Relaxed structures: amorphous Nb47Al40Ti13 oxide

A learned potential made each cell by melting and quenching, and DFT then relaxed it at 0 K.

A cell of the glass, with its volume free (Al13Nb15O65Ti4), relaxed in r2SCAN+rVV10:
97
Lattice="10.5613 0 0 0 10.5613 0 0 0 10.5613" pbc="T T T"
O 10.088 0.836 0.096
O 8.628 6.451 0.116
O 0.629 5.539 0.592
Nb 4.131 6.569 0.645
Nb 6.721 8.815 0.557
O 6.426 2.357 0.792
O 2.425 7.793 0.837
O 5.859 10.375 0.886
O 8.395 9.426 1.149
Ti 1.577 3.868 1.39
Al 6.567 3.972 1.599
O 4.758 8.222 1.612
Nb 10.131 10.106 1.598
O 5.255 5.318 1.737
O 2.847 5.415 1.742
Al 8.399 6.181 1.869
Nb 3.198 9.826 1.947
O 1.491 10.505 1.913
Al 5.735 1.284 2.013
Nb 1.061 6.854 2.051
O 7.173 7.42 2.129
O 0.053 3.502 2.314
O 4.086 0.762 2.416
O 0.099 8.397 2.371
O 7.898 4.633 2.532
O 2.717 3.285 2.824
O 9.894 6.051 2.806
O 5.438 3.208 2.943
O 9.592 0.506 3.055
Nb 4.078 4.461 3.244
O 6.9 0.955 3.302
Ti 5.847 7.494 3.469
O 2.778 8.771 3.548
O 1.714 6.356 3.696
Nb 9.843 4.264 3.874
O 5.641 9.173 3.855
O 4.369 6.398 3.989
Nb 8.254 0.999 4.478
O 8.807 2.81 4.511
O 0.778 3.962 4.847
O 7.101 7.241 4.867
Ti 2.582 7.561 4.88
O 8.839 9.744 5.22
O 4.523 0.802 5.255
O 3.965 4.047 5.311
Al 5.04 9.794 5.351
O 9.53 5.638 5.547
O 0.972 8.107 5.722
O 0.593 0.328 5.771
O 3.967 8.458 5.917
Al 4.137 2.24 5.992
Al 2.128 4.023 6.023
O 6.712 4.921 6.017
O 2.385 2.256 6.07
O 7.372 1.029 6.166
O 1.938 5.861 6.222
Nb 7.838 6.336 6.306
Al 0.259 6.543 6.544
Nb 10.17 9.486 6.456
Al 5.164 4.624 6.838
O 6.069 9.476 6.792
O 9.458 7.672 7.039
Al 1.599 1.031 7.086
O 4.26 6.207 7.201
O 5.159 2.87 7.269
Ti 4.98 7.909 7.475
O 2.621 4.095 7.842
O 6.682 7.117 7.754
O 9.144 0.021 7.936
Nb 7.154 0.109 7.906
O 0.448 2.104 7.974
Al 2.625 5.875 8.03
O 1.193 10.001 8.006
O 0.395 5.581 8.16
O 2.989 1.231 8.315
O 8.387 5.448 8.318
O 1.898 7.455 8.414
O 5.811 4.75 8.511
O 7.758 1.994 8.714
O 4.131 8.981 8.664
O 5.654 0.872 8.886
Nb 9.652 1.754 9.141
Al 2.779 2.843 9.069
Al 4.098 0.138 9.156
Al 6.916 5.922 9.312
O 7.164 9.305 9.305
Nb 6.016 3.01 9.356
Nb 1.757 8.928 9.474
Nb 9.809 5.311 9.581
O 3.441 5.881 9.692
O 9.62 3.502 9.93
O 4.293 2.911 9.967
O 5.871 7.069 10.26
O 0.217 8.855 10.371
O 1.721 2.955 10.468
O 6.95 4.461 10.454
O 3.068 10.189 10.502

A cell of the glass, with its volume free (Al13Nb15O65Ti4), relaxed in r2SCAN+rVV10:
97
Lattice="10.6975 0 0 0 10.6975 0 0 0 10.6975" pbc="T T T"
O 6.095 3.042 0.148
O 5.082 10.515 0.105
O 0.78 3.7 0.206
O 2.881 5.102 0.188
O 8.407 7.417 0.274
O 2.266 10.423 0.664
O 10.485 1.354 0.761
O 0.484 6.72 0.785
Ti 7.577 2.179 0.941
Nb 1.513 8.233 1.002
O 9.216 5.117 1.07
O 5.313 6.29 1.07
O 7.52 0.48 1.331
O 3.337 7.735 1.502
Al 6.061 10.281 1.498
Nb 2.289 4.119 1.612
O 2.458 2.207 1.753
Nb 1.086 0.827 1.926
O 6.279 8.628 1.925
Al 7.695 7.537 1.952
O 0.605 9.577 2.256
O 8.066 2.93 2.458
Nb 10.183 5.849 2.457
Al 5.116 7.324 2.527
O 5.131 0.405 2.723
O 0.74 4.474 2.74
O 3.267 5.129 2.834
O 9.295 7.653 2.772
O 1.154 7.181 3.103
O 6.703 6.609 3.197
O 0.324 1.506 3.489
Al 2.663 6.475 3.845
O 8.942 5.268 3.874
Ti 10.625 8.69 3.909
Al 8.169 3.668 3.985
O 4.115 7.586 4.031
O 2.954 0.93 4.297
Nb 4.8 0.424 4.504
O 9.215 9.777 4.53
O 1.429 9.408 4.664
Al 7.173 6.023 4.835
O 6.169 9.589 4.772
O 6.736 4.219 4.877
Al 10.585 2.084 5.062
O 5.729 1.763 5.316
O 8.985 2.8 5.279
O 2.434 5.816 5.387
O 7.993 7.538 5.493
O 10.612 7.57 5.455
Ti 2.164 10.66 5.657
Nb 7.816 9.599 5.783
O 3.881 9.878 5.798
O 0.529 3.499 5.931
O 5.743 6.456 5.901
Nb 4.771 7.976 5.987
O 0.387 0.753 6.098
Al 6.284 3.148 6.216
Al 1.559 4.876 6.441
O 7.973 0.501 6.622
O 8.342 5.373 6.55
Nb 9.438 7.048 6.737
O 2.859 1.481 6.869
Nb 9.552 3.973 7.076
O 0.052 5.574 7.068
O 6.081 8.979 7.202
O 3.483 7.713 7.251
O 8.947 8.835 7.407
O 5.04 3.335 7.488
O 7.493 3.138 7.59
O 1.387 9.676 7.644
O 9.787 2.164 7.826
Ti 0.241 0.389 7.92
O 2.27 4.211 7.896
Nb 3.296 2.704 8.099
Al 8.108 1.385 8.251
Al 2.699 8.784 8.428
O 6.418 0.843 8.617
O 9.529 6.98 8.818
O 3.731 10.172 8.807
O 9.389 0.046 8.885
O 1.166 1.558 9.037
O 9.782 4.345 9.038
Nb 5.762 9.818 8.961
Nb 6.207 3.969 9.232
O 4.804 5.163 9.256
O 7.45 5.215 9.549
O 5.063 7.96 9.536
Nb 9.117 8.763 9.565
O 3.632 2.086 9.818
Nb 10.474 2.633 9.897
O 2.395 7.84 9.886
O 7.348 9.418 9.877
O 8.487 2.27 9.992
Al 9.023 5.824 10.127
Al 3.508 0.408 10.346
Nb 4.132 6.628 10.425
O 10.692 9.055 10.417

A cell of the glass, with its volume free (Al13Nb15O67Ti5), relaxed in r2SCAN+rVV10:
100
Lattice="10.9841 0 0 0 10.9841 0 0 0 10.9841" pbc="T T T"
O 2.12 8.556 0.059
O 4.147 10.708 0.098
O 0.617 6.243 0.169
O 9.729 2.072 0.276
O 7.222 3.415 0.423
Al 5.922 10.549 0.396
O 2.048 1.822 0.609
Al 5.447 6.307 0.632
Ti 2.415 6.6 0.686
O 4.138 7.416 0.801
O 7.031 0.775 0.966
O 2.892 4.787 0.972
Al 3.743 9.193 1.113
O 8.751 5.836 1.181
Nb 8.217 2.072 1.488
O 10.938 8.8 1.607
O 5.565 9.414 1.685
Nb 2.242 3.278 1.867
O 6.082 5.488 2.031
Nb 9.468 7.468 2.014
O 1.907 7.082 2.352
O 9.317 0.741 2.482
O 8.058 8.503 2.468
O 2.835 9.517 2.501
O 0.95 4.592 2.626
O 9.149 3.591 2.687
O 3.734 2.984 2.827
Al 1.298 8.828 2.808
O 0.759 2.196 2.933
Nb 7.531 4.812 2.942
O 6.753 2.827 2.971
Al 6.413 8.867 3.119
Al 10.725 3.609 3.613
O 8.806 6.236 3.592
O 10.871 7.437 3.609
Nb 10.66 0.702 3.747
Al 5.167 2.442 3.717
Al 1.192 6.064 3.671
O 0.745 10.238 3.767
O 5.424 7.587 3.904
O 4.666 0.805 4.085
O 6.614 10.04 4.414
O 6.875 5.002 4.641
O 2.692 6.385 4.635
O 0.185 4.981 4.809
O 10.224 2.38 4.876
O 9.481 10.744 4.973
Ti 9.511 7.12 5.186
Nb 4.141 7.357 5.221
O 5.035 3.224 5.3
O 3.662 9.175 5.286
O 8.366 8.371 5.451
Nb 4.8 10.724 5.57
Nb 7.939 10.319 5.894
O 0.151 7.664 6.078
Ti 5.916 4.434 6.166
O 6.432 0.737 6.269
O 1.012 1.201 6.441
O 5.135 6.159 6.428
Al 10.869 5.062 6.5
O 9.228 5.831 6.542
Ti 10.379 1.904 6.74
O 3.75 0.527 6.845
O 8.726 1.133 6.847
O 5.862 9.25 6.8
O 7.486 3.64 6.873
O 3.141 7.269 7.236
Al 7.239 1.923 7.27
O 10.173 3.659 7.315
Al 2.142 0.433 7.531
Nb 1.341 7.935 7.469
O 1.68 9.72 7.545
O 1.089 5.629 7.595
O 8.243 9.812 7.675
Al 8.679 4.664 7.86
O 5.052 4.274 8.02
Nb 6.746 8.838 8.419
Nb 4.286 6.025 8.462
O 10.539 1.442 8.643
O 8.039 7.456 8.619
O 5.302 7.464 8.837
O 6.728 2.11 8.896
O 0.403 7.789 9.058
O 2.199 1.05 9.182
O 7.511 4.884 9.212
O 9.84 5.423 9.183
Nb 0.73 5.303 9.52
O 2.677 6.031 9.567
O 6.479 9.941 9.848
Nb 6.007 3.479 9.934
O 0.853 3.536 9.972
Nb 0.291 1.528 10.247
Nb 8.331 6.475 10.235
O 5.056 5.225 10.283
Al 3.341 1.181 10.51
O 4.569 2.43 10.497
O 0.221 10.623 10.582
Ti 0.347 8.82 10.725
O 9.505 7.89 10.943
O 6.81 7.159 10.976

A cell of the glass, with its volume free (Al13Nb15O65Ti4), relaxed in r2SCAN+rVV10:
97
Lattice="10.8918 0 0 0 10.8918 0 0 0 10.8918" pbc="T T T"
O 0.759 2.915 0.039
O 2.961 4.486 0.35
Al 10.105 8.825 0.313
Nb 2.675 8.902 0.537
O 8.927 2.3 0.765
Ti 3.939 5.797 1.069
Al 9.518 5.986 1.059
O 8.923 7.679 1.067
O 0.749 9.062 1.128
Ti 4.313 2.703 1.187
O 6.869 9.474 1.188
O 0.498 0.88 1.419
O 5.278 4.291 1.591
O 8.394 4.718 1.596
Al 1.032 2.542 1.744
O 5.427 1.403 1.753
O 3.877 7.71 1.807
Al 7.446 8.049 1.973
O 10.811 6.11 2.245
O 2.701 2.671 2.267
O 2.648 9.843 2.306
Al 8.969 3.004 2.416
O 6.541 6.603 2.368
O 10.692 3.547 2.492
Al 6.783 4.781 2.503
Al 0.869 10.361 2.499
O 7.279 3.072 2.93
O 3.324 5.36 2.942
O 10.179 9.767 3.107
Al 6.102 1.871 3.337
Nb 3.899 8.598 3.521
O 5.239 9.832 3.588
O 9.37 1.736 3.675
O 7.723 8.295 3.726
Nb 0.168 5.101 3.823
O 1.359 0.369 4.041
O 4.682 2.703 3.963
Nb 3.221 3.853 3.971
O 6.791 5.156 4.33
Al 6.577 6.948 4.303
O 1.403 3.647 4.388
Ti 9.266 9.116 4.442
O 4.868 7.345 4.466
O 6.788 0.897 4.629
O 9.481 4.932 4.658
O 2.43 8.774 4.767
O 1.362 6.225 4.893
O 10.318 7.92 5.222
Al 5.676 10.562 5.16
Nb 8.906 1.417 5.378
O 8.918 10.447 5.648
Nb 2.171 10.848 5.617
O 4.023 10.854 5.647
O 3.572 4.144 5.898
O 7.877 2.926 6.002
Nb 7.719 4.777 6.043
O 7.243 6.956 6.022
Nb 1.178 7.747 6.017
O 6.327 9.535 6.407
O 10.367 1.856 6.472
O 1.095 9.705 6.615
O 2.2 1.596 6.709
O 6.337 4.711 7.227
Nb 3.503 3.146 7.424
O 9.103 5.256 7.354
O 2.472 7.362 7.451
Nb 6.788 8.166 7.52
O 0.083 7.133 7.564
Al 0.712 1.927 7.697
O 5.015 2.14 7.743
O 5.15 7.129 7.896
O 8.665 8.307 7.944
O 1.752 3.202 8.435
O 4 4.533 8.633
Nb 9.339 6.647 8.601
Nb 5.614 5.635 8.894
O 7.395 6.476 8.955
O 0.443 0.851 9.05
Nb 1.517 7.315 9.085
O 9.403 2.575 9.288
O 6.358 9.114 9.262
Al 5.719 2.289 9.367
O 1.11 5.533 9.443
O 6.73 3.729 9.724
O 1.908 9.13 9.691
O 6.642 0.926 9.917
O 10.533 7.683 9.924
Al 1.745 4.039 10.016
O 9.382 5.334 10.266
O 4.257 2.311 10.35
Ti 8.484 3.636 10.364
Nb 10.329 1.214 10.542
O 5.203 6.14 10.645
Nb 6.003 10.237 10.647
O 2.692 7.063 10.755
O 9.549 10.425 10.751
O 4.153 10.018 10.888

A cell of the glass, with its volume free (Al12Nb16O66Ti4), relaxed in r2SCAN+rVV10:
98
Lattice="10.6594 0 0 0 10.6594 0 0 0 10.6594" pbc="T T T"
Nb 6.741 1.556 0.277
O 8.94 4.485 0.372
O 8.961 7.146 0.445
Nb 7.321 8.545 0.617
O 4.8 1.287 0.831
Nb 10.417 8.433 0.889
O 6.621 10.359 0.944
O 0.039 2.336 1.021
Al 3.745 2.789 1.147
Ti 1.569 0.69 1.219
O 4.795 6.536 1.17
O 2.907 4.671 1.308
O 2.845 10.07 1.26
Al 4.626 10.167 1.252
O 7.444 2.825 1.405
O 8.89 9.351 1.484
Nb 9.579 3.346 1.946
O 2.472 1.976 1.97
O 4.942 3.709 2.132
O 6.79 7.883 2.217
O 0.72 8.063 2.402
Nb 4.021 5.67 2.51
O 0.441 0.113 2.645
O 3.049 7.247 3.029
O 5.054 9.911 3.006
O 9.137 1.905 3.141
O 8.116 4.444 3.242
O 10.541 4.479 3.166
Nb 6.46 3.594 3.302
O 6.407 1.59 3.376
O 5.782 5.64 3.497
Al 6.86 7.035 3.746
Nb 9.852 0.403 4.002
Nb 1.813 8.316 3.972
O 8.556 6.79 4.065
O 8.085 10.225 4.188
Nb 6.236 10.65 4.192
O 2.632 9.971 4.55
O 3.171 4.82 4.684
Nb 9.508 5.265 4.686
O 0.741 6.916 4.81
O 0.041 9.293 4.797
O 5.825 3.475 4.982
O 6.053 7.984 5.042
O 10.429 1.379 5.453
O 3.325 2.162 5.508
O 3.017 7.42 5.518
Al 1.963 5.803 5.557
Al 4.274 3.839 5.746
O 8.478 4.161 5.739
O 5.407 0.617 5.813
O 0.542 4.653 5.884
Nb 3.249 0.413 5.991
Nb 4.756 7.417 6.301
Nb 9.975 8.278 6.283
O 9.385 6.579 6.371
O 4.836 5.615 6.459
O 4.131 9.364 6.774
O 8.561 9.388 6.789
O 1.672 0.387 7.077
Al 0.312 1.707 7.095
O 7.492 1.742 7.286
Al 8.221 3.354 7.272
O 4.883 3.177 7.352
O 1.846 6.087 7.386
Al 5.702 1.479 7.564
O 1.672 2.842 7.723
O 9.894 3.078 7.734
O 0.483 8.541 7.738
Nb 0.598 4.541 7.905
O 3.988 0.885 8.059
O 10.136 0.477 8.161
O 5.061 7.72 8.25
O 6.192 10.5 8.375
Nb 8.227 10.583 8.361
O 7.383 4.483 8.453
Ti 4.539 9.529 8.606
Al 5.668 3.998 8.698
O 9.802 5.66 8.656
Al 2.871 2.076 8.819
Ti 1.801 7.354 8.88
Ti 1.061 10.257 8.896
O 2.622 9.13 8.956
O 6 2.392 9.396
O 1.493 4.796 9.491
O 8.248 9.156 9.479
O 4.845 5.188 9.594
O 1.864 0.995 9.783
Nb 8.406 5.707 9.844
O 8.244 1.08 9.941
O 3.147 6.772 9.911
Al 4.974 6.975 10.022
O 3.459 3.139 10.055
O 6.805 6.902 10.103
Al 3.116 4.935 10.197
O 0.605 7.37 10.175
O 5.046 8.885 10.483
O 0.324 9.964 10.578

A cell of the glass, with its volume free (Al13Nb15O65Ti4), relaxed in r2SCAN+rVV10:
97
Lattice="10.5187 0 0 0 10.5187 0 0 0 10.5187" pbc="T T T"
O 4.964 4.692 0.107
O 2.38 8.332 0.054
O 1.577 4.103 0.224
O 5.797 6.943 0.77
O 9.902 10.187 0.781
O 2.298 0.385 0.862
Ti 5.228 2.809 1
O 3.21 6.092 1.057
O 0.54 2.086 1.238
O 8.381 5.996 1.299
Al 5.083 10.149 1.481
O 6.671 9.422 1.561
Nb 7.477 7.768 1.697
Nb 0.093 4.742 1.805
O 0.655 6.609 1.862
Nb 2.59 7.747 1.921
O 6.375 4.124 1.986
Nb 5.011 5.559 2.001
Nb 0.541 0.273 2.07
O 5.029 1.262 2.156
O 3.884 9.03 2.155
O 9.148 3.555 2.405
O 3.95 3.904 2.415
O 1.092 8.99 2.558
O 1.356 4.116 2.928
Ti 7.791 4.934 3.003
O 6.596 6.467 3.037
O 8.652 8.203 3.154
O 7.273 1.766 3.281
O 4.049 6.68 3.258
O 9.815 0.755 3.37
O 2.011 1.393 3.52
O 9.598 5.701 3.451
Al 8.914 2.237 3.565
Al 2.752 3.171 3.559
Nb 10.51 7.405 3.785
O 1.918 7.249 4.06
Nb 5.787 1.253 4.25
O 6.666 9.986 4.379
O 7.354 4.181 4.482
O 4.087 2.459 4.613
O 10.178 8.992 4.872
O 4.193 0.011 4.955
Nb 8.305 9.362 5.116
O 9.286 2.756 5.239
Nb 3.485 6.706 5.165
Nb 2.528 1.104 5.354
O 1.941 3.222 5.365
O 4.08 4.995 5.514
O 10.374 6.564 5.568
O 6.406 2.09 5.746
O 4.678 7.933 5.822
Al 7.717 3.285 6.035
Al 0.312 2.959 6.058
O 7.991 7.821 6.182
O 8.396 0.157 6.358
O 2.285 9.964 6.375
O 0.766 1.291 6.465
Ti 4.242 9.576 6.603
O 2.339 6.771 6.703
O 7.801 4.93 6.752
Nb 8.995 6.289 6.763
Nb 3.84 3.533 6.85
O 3.528 1.725 6.983
O 10.449 4.365 7.078
O 5.587 10.317 7.431
Al 0.919 10.444 7.687
O 7.928 2.592 7.843
O 5.365 3.755 7.831
Al 8.314 0.855 7.986
O 0.869 8.651 8.133
O 2.601 4.098 8.192
Nb 2.267 7.519 8.431
O 3.565 8.954 8.387
O 9.583 6.356 8.54
O 9.83 0.076 8.555
O 6.255 7.94 8.825
Al 6.819 3.606 8.877
Nb 0.445 4.503 8.907
O 2.028 0.53 8.986
O 0.496 2.619 8.999
O 4.007 6.282 8.975
Al 5.954 9.608 9.016
O 7.513 10.431 9.288
O 7.129 5.329 9.356
O 1.521 6.054 9.408
Al 5.703 6.485 9.523
Al 9.015 9.655 9.893
Ti 3.231 4.881 10.014
Al 3.02 9.907 9.961
Al 8.603 6.124 10.058
Nb 1.794 2.019 10.348
O 6.42 2.557 10.252
O 9.721 4.655 10.347
O 4.764 10.18 10.27
O 3.594 2.681 10.419
O 8.535 7.992 10.459
